Relaxed structures from a DFT study of Te on Si's site at the 90° Shockley partial in Si (Fd-3m)

They can include metastable forms and reference structures, such as a clean host or a free molecule. Learned potentials proposed many of the starting structures, and made any amorphous part.

The defect in the dipole's cell (Si575Te), relaxed in r2SCAN:
576
Lattice="18.8602 -18.9094 0.0129 21.0645 18.9094 -0.0214 0 0 15.3992" pbc="T T T"
Si 19.64 -16.15 0.013
Si 21.827 -15.345 0.016
Si 21.736 -12.987 0.012
Si 17.277 -12.216 0.01
Si 23.92 -12.155 0.011
Si 10.542 -9.883 0.008
Si 17.255 -9.85 0.009
Si 23.9 -9.813 0.009
Si 19.482 -9.058 0.01
Si 19.518 -6.698 0.012
Si 26.134 -6.69 0.005
Si 8.262 -5.885 0.006
Si 15.068 -5.906 0.004
Si 21.746 -5.901 0.012
Si 28.347 -5.932 0.025
Si 34.853 -3.677 -0.004
Si 28.415 -3.591 0.049
Si 15.168 -3.538 0.005
Si 21.851 -3.545 0.016
Si 3.689 -2.753 0.014
Si 17.442 -2.763 0.008
Si 24.081 -2.743 0.017
Si 17.732 -0.413 0.016
Si 24.311 -0.391 0.019
Si 1.102 0.399 0.027
Si 19.969 0.396 0.004
Si 26.548 0.403 0.01
Si 20.244 2.746 0.012
Si 26.932 2.743 0.024
Si 33.981 2.659 -0.011
Si 7.336 2.793 0
Si 13.737 2.893 0.017
Si 22.489 3.55 0.016
Si 15.946 3.6 0.008
Si 16.012 5.934 0.007
Si 22.605 5.908 0.008
Si 29.321 5.863 0.034
Si 31.586 6.618 -0.008
Si 18.222 6.705 0.003
Si 24.846 6.691 0.013
Si 18.251 9.049 0.001
Si 24.886 9.055 0.002
Si 13.854 9.813 0.02
Si 20.457 9.848 -0.004
Si 27.122 9.835 0.01
Si 13.845 12.142 0.05
Si 20.43 12.202 -0.01
Si 27.103 12.209 -0.004
Si 16.044 12.909 -0.007
Si 22.636 12.997 -0.01
Si 22.547 15.355 -0.014
Si 18.13 16.13 -0.017
Si 30.626 -2.869 0.109
Si 3.362 -0.394 0.078
Si 7.632 0.43 0.068
Si 29.238 3.483 0.077
Si 13.344 0.61 0.265
Si 31.087 -0.599 0.477
Si 11.131 0.617 1.257
Si 33.317 -0.58 1.607
Si 11.722 -3.43 1.804
Si 10.572 2.868 1.76
Si 16.312 -16.155 1.926
Si 18.514 -15.349 1.935
Si 18.415 -12.993 1.932
Si 25.022 -12.954 1.922
Si 13.885 -12.271 1.929
Si 20.623 -12.199 1.934
Si 13.887 -9.876 1.925
Si 20.594 -9.843 1.932
Si 27.187 -9.812 1.907
Si 16.127 -9.072 1.936
Si 29.407 -9.091 1.925
Si 9.428 -9.049 1.937
Si 22.803 -9.04 1.935
Si 29.41 -6.771 1.934
Si 16.165 -6.695 1.94
Si 22.835 -6.69 1.936
Si 9.437 -6.643 1.925
Si 18.412 -5.913 1.939
Si 25.05 -5.904 1.93
Si 11.688 -5.831 1.866
Si 18.516 -3.55 1.946
Si 25.143 -3.553 1.936
Si 4.841 -3.53 1.943
Si 33.754 -2.872 1.894
Si 20.765 -2.754 1.941
Si 14.058 -2.707 1.909
Si 27.565 -0.414 1.931
Si 23.235 0.411 1.936
Si 37.733 0.401 1.897
Si 16.957 2.748 1.938
Si 4.075 2.764 1.931
Si 23.576 2.756 1.946
Si 32.714 3.362 1.912
Si 19.18 3.543 1.939
Si 6.225 3.612 1.904
Si 12.705 3.729 1.922
Si 32.707 5.78 1.91
Si 19.29 5.897 1.93
Si 25.959 5.899 1.943
Si 12.73 6.037 1.929
Si 14.947 6.73 1.933
Si 21.512 6.7 1.932
Si 8.339 6.774 1.862
Si 28.256 9.046 1.94
Si 14.959 9.055 1.94
Si 21.554 9.059 1.925
Si 17.16 9.831 1.93
Si 23.777 9.853 1.925
Si 17.135 12.168 1.928
Si 23.759 12.216 1.919
Si 19.32 12.985 1.915
Si 25.982 13.014 1.921
Si 19.231 15.336 1.906
Si 21.413 16.145 1.91
Si 21.1 18.503 1.919
Si 31.604 -6.007 2
Si 27.358 -2.776 1.96
Si 7.065 -2.704 1.953
Si 14.524 -0.377 2.01
Si 20.993 -0.398 1.95
Si 4.489 0.418 1.998
Si 16.741 0.394 1.965
Si 30.355 2.628 2.005
Si 25.855 3.533 1.963
Si 28.223 6.654 1.971
Si 31.591 -3.681 2.055
Si 6.799 -0.337 2.105
Si 29.797 0.303 2.243
Si 11.234 -0.343 3.463
Si 34.28 0.334 3.623
Si 9.464 3.688 3.695
Si 26.088 -9.065 3.84
Si 12.774 -9.04 3.842
Si 12.792 -6.64 3.822
Si 34.824 -3.603 3.846
Si 10.664 -2.652 3.753
Si 36.589 -0.417 3.758
Si 1.113 0.407 3.84
Si 26.5 0.376 3.833
Si 33.981 2.694 3.809
Si 13.677 2.781 3.829
Si 36.204 3.525 3.823
Si 9.446 6.013 3.764
Si 31.601 6.624 3.845
Si 18.242 9.026 3.849
Si 20.446 9.838 3.849
Si 20.422 12.193 3.84
Si 27.147 12.263 3.843
Si 16.027 12.96 3.843
Si 22.627 12.99 3.841
Si 22.532 15.345 3.833
Si 18.12 16.146 3.82
Si 19.642 -16.146 3.861
Si 21.828 -15.341 3.866
Si 15.059 -13.019 3.85
Si 21.73 -12.99 3.86
Si 17.283 -12.219 3.856
Si 23.922 -12.191 3.857
Si 10.544 -9.879 3.857
Si 17.26 -9.854 3.857
Si 23.888 -9.848 3.856
Si 19.485 -9.063 3.858
Si 19.521 -6.703 3.859
Si 26.094 -6.737 3.853
Si 28.309 -6.034 3.852
Si 15.054 -5.877 3.864
Si 21.746 -5.905 3.86
Si 8.327 -5.805 3.86
Si 28.332 -3.727 3.863
Si 15.127 -3.5 3.872
Si 21.85 -3.55 3.861
Si 8.317 -3.39 3.851
Si 3.666 -2.761 3.859
Si 24.075 -2.755 3.859
Si 17.419 -2.749 3.873
Si 3.344 -0.401 3.867
Si 17.697 -0.398 3.937
Si 24.28 -0.399 3.856
Si 13.429 0.422 3.905
Si 19.955 0.398 3.902
Si 20.248 2.747 3.867
Si 26.965 2.707 3.889
Si 7.291 2.896 3.856
Si 15.894 3.544 3.858
Si 22.49 3.554 3.866
Si 29.345 5.82 3.904
Si 15.99 5.894 3.855
Si 22.611 5.915 3.857
Si 18.204 6.678 3.855
Si 24.853 6.707 3.859
Si 11.639 6.775 3.851
Si 11.64 9.094 3.856
Si 24.902 9.077 3.85
Si 13.859 9.812 3.865
Si 27.143 9.876 3.853
Si 13.851 12.135 3.886
Si 30.472 -2.875 3.988
Si 29.308 3.417 3.957
Si 7.709 0.607 4.12
Si 29.909 -0.621 4.467
Si 9.91 0.61 5.124
Si 27.714 -0.602 5.557
Si 10.441 2.855 5.628
Si 11.713 -3.44 5.739
Si 33.461 -0.426 5.657
Si 37.705 0.392 5.689
Si 8.352 6.753 5.715
Si 19.229 15.344 5.747
Si 21.112 18.512 5.734
Si 16.295 -16.16 5.776
Si 18.503 -15.359 5.786
Si 18.408 -13 5.786
Si 25.019 -12.94 5.796
Si 13.937 -12.213 5.777
Si 20.618 -12.208 5.787
Si 20.586 -9.852 5.787
Si 13.914 -9.837 5.767
Si 27.193 -9.823 5.761
Si 9.429 -9.053 5.784
Si 16.149 -9.053 5.78
Si 22.794 -9.057 5.782
Si 29.4 -9.062 5.792
Si 9.436 -6.651 5.782
Si 16.182 -6.686 5.779
Si 22.82 -6.71 5.786
Si 29.403 -6.74 5.797
Si 31.612 -6.01 5.818
Si 18.427 -5.909 5.785
Si 25.031 -5.936 5.78
Si 11.684 -5.838 5.762
Si 18.534 -3.551 5.786
Si 25.096 -3.599 5.787
Si 4.827 -3.544 5.774
Si 27.306 -2.886 5.771
Si 20.784 -2.752 5.789
Si 33.72 -2.794 5.755
Si 7.036 -2.707 5.767
Si 14.019 -2.701 5.822
Si 21.05 -0.402 5.805
Si 4.329 0.412 5.816
Si 23.282 0.409 5.795
Si 16.94 2.742 5.79
Si 4.075 2.776 5.78
Si 23.582 2.759 5.789
Si 19.171 3.534 5.787
Si 25.854 3.537 5.788
Si 32.856 3.502 5.77
Si 6.231 3.634 5.8
Si 12.652 3.587 5.756
Si 12.697 5.933 5.764
Si 19.287 5.891 5.78
Si 25.96 5.903 5.782
Si 32.781 5.875 5.765
Si 14.914 6.685 5.777
Si 21.509 6.694 5.78
Si 28.217 6.674 5.793
Si 14.943 9.021 5.781
Si 21.553 9.053 5.772
Si 28.253 9.058 5.777
Si 17.146 9.814 5.766
Si 23.775 9.846 5.773
Si 17.13 12.157 5.753
Si 23.754 12.208 5.764
Si 19.314 12.988 5.759
Si 25.974 13.004 5.765
Si 21.415 16.15 5.755
Si 31.596 -3.689 5.851
Si 6.535 -0.372 5.879
Si 16.578 0.401 5.862
Si 30.629 2.682 5.859
Si 14.258 -0.338 5.955
Si 31.275 0.375 6.054
Si 9.815 -0.373 7.308
Si 10.413 -2.682 7.595
Si 36.739 -0.415 7.65
Si 26.756 0.346 7.57
Si 34.526 0.359 7.579
Si 9.459 3.68 7.588
Si 9.436 6.004 7.643
Si 19.635 -16.149 7.715
Si 21.824 -15.345 7.717
Si 15.066 -13.005 7.709
Si 21.734 -12.988 7.713
Si 17.288 -12.207 7.714
Si 23.919 -12.157 7.713
Si 10.549 -9.872 7.712
Si 17.261 -9.841 7.712
Si 23.898 -9.815 7.71
Si 12.785 -9.059 7.695
Si 19.487 -9.053 7.713
Si 26.106 -9.031 7.688
Si 12.817 -6.673 7.674
Si 19.523 -6.693 7.715
Si 26.131 -6.691 7.704
Si 8.263 -5.885 7.706
Si 15.073 -5.901 7.707
Si 21.752 -5.899 7.714
Si 28.346 -5.93 7.721
Si 28.398 -3.587 7.722
Si 34.834 -3.638 7.65
Si 8.191 -3.511 7.696
Si 15.172 -3.535 7.708
Si 21.86 -3.54 7.719
Si 3.689 -2.751 7.712
Si 17.448 -2.76 7.713
Si 24.095 -2.744 7.711
Si 17.743 -0.411 7.726
Si 24.44 -0.399 7.657
Si 1.098 0.4 7.717
Si 19.986 0.393 7.72
Si 20.248 2.744 7.712
Si 27.007 2.708 7.671
Si 34.012 2.692 7.698
Si 7.336 2.794 7.7
Si 13.734 2.893 7.718
Si 22.491 3.547 7.711
Si 29.315 3.456 7.706
Si 36.221 3.539 7.697
Si 15.943 3.601 7.71
Si 29.35 5.848 7.7
Si 16.01 5.935 7.706
Si 22.606 5.905 7.706
Si 31.608 6.635 7.692
Si 11.639 6.748 7.685
Si 18.22 6.704 7.7
Si 24.847 6.689 7.705
Si 18.251 9.048 7.692
Si 11.64 9.073 7.693
Si 24.887 9.055 7.699
Si 13.858 9.801 7.705
Si 27.122 9.84 7.702
Si 20.455 9.851 7.694
Si 13.852 12.125 7.714
Si 20.429 12.205 7.685
Si 27.104 12.213 7.693
Si 16.037 12.934 7.67
Si 22.636 13.001 7.688
Si 22.547 15.358 7.681
Si 18.127 16.131 7.67
Si 30.614 -2.868 7.804
Si 3.36 -0.392 7.773
Si 7.632 0.431 7.769
Si 13.341 0.61 7.967
Si 31.184 -0.614 8.197
Si 11.129 0.617 8.958
Si 33.368 -0.607 9.362
Si 11.722 -3.429 9.505
Si 10.57 2.868 9.46
Si 16.311 -16.158 9.64
Si 18.513 -15.349 9.643
Si 18.416 -12.992 9.638
Si 25.022 -12.952 9.624
Si 13.89 -12.27 9.635
Si 20.625 -12.197 9.637
Si 13.89 -9.875 9.628
Si 20.598 -9.84 9.636
Si 27.186 -9.808 9.611
Si 16.13 -9.07 9.639
Si 29.4 -9.078 9.633
Si 9.43 -9.048 9.638
Si 22.808 -9.035 9.638
Si 29.402 -6.752 9.641
Si 16.17 -6.692 9.643
Si 22.843 -6.684 9.639
Si 9.437 -6.642 9.627
Si 18.419 -5.91 9.642
Si 25.06 -5.895 9.632
Si 11.689 -5.83 9.568
Si 4.839 -3.53 9.642
Si 18.528 -3.545 9.649
Si 25.153 -3.543 9.641
Si 33.793 -2.903 9.598
Si 27.374 -2.772 9.647
Si 14.058 -2.707 9.61
Si 20.784 -2.75 9.645
Si 21.069 -0.4 9.64
Si 27.586 -0.422 9.623
Si 23.353 0.395 9.609
Si 37.737 0.398 9.595
Si 23.602 2.748 9.623
Si 4.074 2.765 9.631
Si 16.957 2.751 9.638
Si 32.735 3.358 9.625
Si 19.182 3.545 9.636
Si 25.88 3.51 9.608
Si 6.224 3.614 9.604
Si 12.704 3.729 9.623
Si 32.714 5.78 9.617
Si 19.29 5.899 9.627
Si 25.971 5.884 9.618
Si 12.729 6.037 9.63
Si 14.946 6.73 9.631
Si 21.512 6.7 9.628
Si 28.229 6.654 9.633
Si 8.339 6.777 9.564
Si 28.257 9.045 9.623
Si 14.959 9.055 9.633
Si 21.553 9.059 9.622
Si 17.161 9.829 9.615
Si 23.777 9.853 9.622
Si 17.137 12.166 9.6
Si 23.758 12.216 9.617
Si 19.321 12.984 9.61
Si 25.981 13.014 9.62
Si 19.233 15.334 9.597
Si 21.413 16.145 9.603
Si 21.103 18.505 9.61
Si 31.623 -6.075 9.675
Si 31.651 -3.767 9.678
Si 7.063 -2.704 9.652
Si 14.524 -0.377 9.711
Si 4.485 0.419 9.696
Si 16.74 0.397 9.666
Si 29.763 0.397 9.685
Si 30.363 2.691 9.686
Si 6.797 -0.337 9.803
Si 11.231 -0.344 11.163
Si 34.336 0.267 11.414
Si 9.463 3.687 11.395
Si 12.77 -9.046 11.544
Si 26.105 -9.034 11.544
Si 12.792 -6.643 11.524
Si 34.868 -3.663 11.534
Si 10.661 -2.652 11.452
Si 36.626 -0.425 11.476
Si 1.111 0.407 11.54
Si 33.957 2.626 11.537
Si 13.678 2.781 11.528
Si 22.505 3.546 11.549
Si 36.178 3.499 11.539
Si 22.617 5.909 11.548
Si 9.446 6.012 11.464
Si 31.593 6.614 11.547
Si 24.861 6.694 11.543
Si 18.24 9.032 11.543
Si 24.904 9.068 11.541
Si 20.446 9.837 11.547
Si 27.144 9.867 11.546
Si 20.42 12.192 11.539
Si 27.146 12.257 11.54
Si 16.048 12.918 11.532
Si 22.625 12.988 11.539
Si 22.528 15.344 11.532
Si 18.141 16.136 11.521
Si 19.647 -16.144 11.565
Si 21.832 -15.335 11.567
Si 15.046 -13.041 11.557
Si 21.737 -12.982 11.561
Si 17.273 -12.228 11.562
Si 23.93 -12.177 11.558
Si 10.544 -9.886 11.56
Si 17.257 -9.861 11.559
Si 23.903 -9.828 11.558
Si 19.485 -9.063 11.56
Si 19.528 -6.701 11.561
Si 26.125 -6.694 11.56
Si 28.34 -5.952 11.57
Si 15.053 -5.879 11.564
Si 21.756 -5.896 11.563
Si 8.324 -5.806 11.559
Si 28.367 -3.609 11.589
Si 15.128 -3.501 11.571
Si 21.871 -3.54 11.566
Si 8.314 -3.39 11.55
Si 30.607 -3.047 11.642
Si 3.662 -2.763 11.558
Si 17.421 -2.749 11.57
Si 24.106 -2.736 11.569
Si 3.341 -0.402 11.565
Si 17.714 -0.398 11.625
Si 24.371 -0.386 11.575
Si 13.426 0.423 11.602
Si 19.982 0.395 11.578
Si 26.625 0.403 11.589
Si 20.259 2.747 11.558
Si 26.945 2.745 11.57
Si 7.291 2.896 11.556
Si 15.894 3.549 11.558
Si 29.245 3.477 11.618
Si 15.989 5.9 11.556
Si 29.328 5.857 11.581
Si 18.204 6.683 11.551
Si 11.638 6.775 11.551
Si 11.639 9.095 11.556
Si 13.863 9.8 11.567
Si 13.863 12.119 11.587
Te 31.041 -0.5 11.801
Si 7.706 0.606 11.82
Si 9.907 0.609 12.823
Si 10.441 2.854 13.327
Si 11.711 -3.44 13.437
Si 33.458 -0.578 13.427
Si 37.723 0.385 13.408
Si 8.354 6.755 13.413
Si 21.123 18.511 13.445
Si 16.295 -16.169 13.48
Si 18.503 -15.359 13.488
Si 18.411 -13 13.486
Si 25.021 -12.938 13.495
Si 13.886 -12.273 13.478
Si 20.622 -12.2 13.487
Si 13.888 -9.879 13.466
Si 20.596 -9.841 13.486
Si 27.196 -9.821 13.46
Si 9.425 -9.055 13.483
Si 16.129 -9.078 13.48
Si 29.4 -9.058 13.488
Si 22.808 -9.035 13.482
Si 9.434 -6.652 13.481
Si 16.171 -6.703 13.477
Si 22.845 -6.681 13.487
Si 29.408 -6.734 13.501
Si 31.624 -6.036 13.527
Si 18.418 -5.918 13.482
Si 25.063 -5.884 13.486
Si 11.681 -5.839 13.461
Si 18.53 -3.557 13.482
Si 4.824 -3.548 13.474
Si 25.163 -3.53 13.498
Si 33.826 -2.879 13.464
Si 20.781 -2.754 13.485
Si 27.391 -2.752 13.528
Si 7.033 -2.708 13.467
Si 14.018 -2.701 13.519
Si 21.05 -0.402 13.492
Si 27.684 -0.403 13.545
Si 4.325 0.411 13.516
Si 16.582 0.402 13.549
Si 23.282 0.412 13.484
Si 16.945 2.744 13.485
Si 4.077 2.776 13.479
Si 23.573 2.762 13.488
Si 32.733 3.349 13.477
Si 19.178 3.536 13.479
Si 25.839 3.548 13.492
Si 6.233 3.635 13.499
Si 12.653 3.584 13.454
Si 32.714 5.772 13.467
Si 12.699 5.93 13.461
Si 19.289 5.894 13.476
Si 25.951 5.91 13.482
Si 14.914 6.689 13.482
Si 21.515 6.69 13.474
Si 28.209 6.674 13.498
Si 14.942 9.027 13.492
Si 21.553 9.05 13.47
Si 28.249 9.056 13.479
Si 17.15 9.807 13.47
Si 23.777 9.84 13.469
Si 17.134 12.146 13.463
Si 23.753 12.203 13.462
Si 19.316 12.982 13.463
Si 25.974 12.998 13.464
Si 19.231 15.337 13.457
Si 21.416 16.147 13.46
Si 31.677 -3.72 13.591
Si 6.531 -0.373 13.579
Si 14.26 -0.338 13.648
Si 30.376 2.679 13.562
Si 29.938 0.37 13.957
Si 9.815 -0.374 15.007
Si 10.412 -2.683 15.294
Si 34.516 0.343 15.267
Si 9.46 3.679 15.286
Si 9.438 6.003 15.34
Si 15.053 -13.022 15.405
Si 12.776 -9.069 15.392
Si 26.107 -9.03 15.385
Si 12.812 -6.68 15.371
Si 8.19 -3.511 15.394
Si 36.732 -0.417 15.357
Si 36.194 3.523 15.386
Si 11.642 6.744 15.38
Si 11.643 9.067 15.386
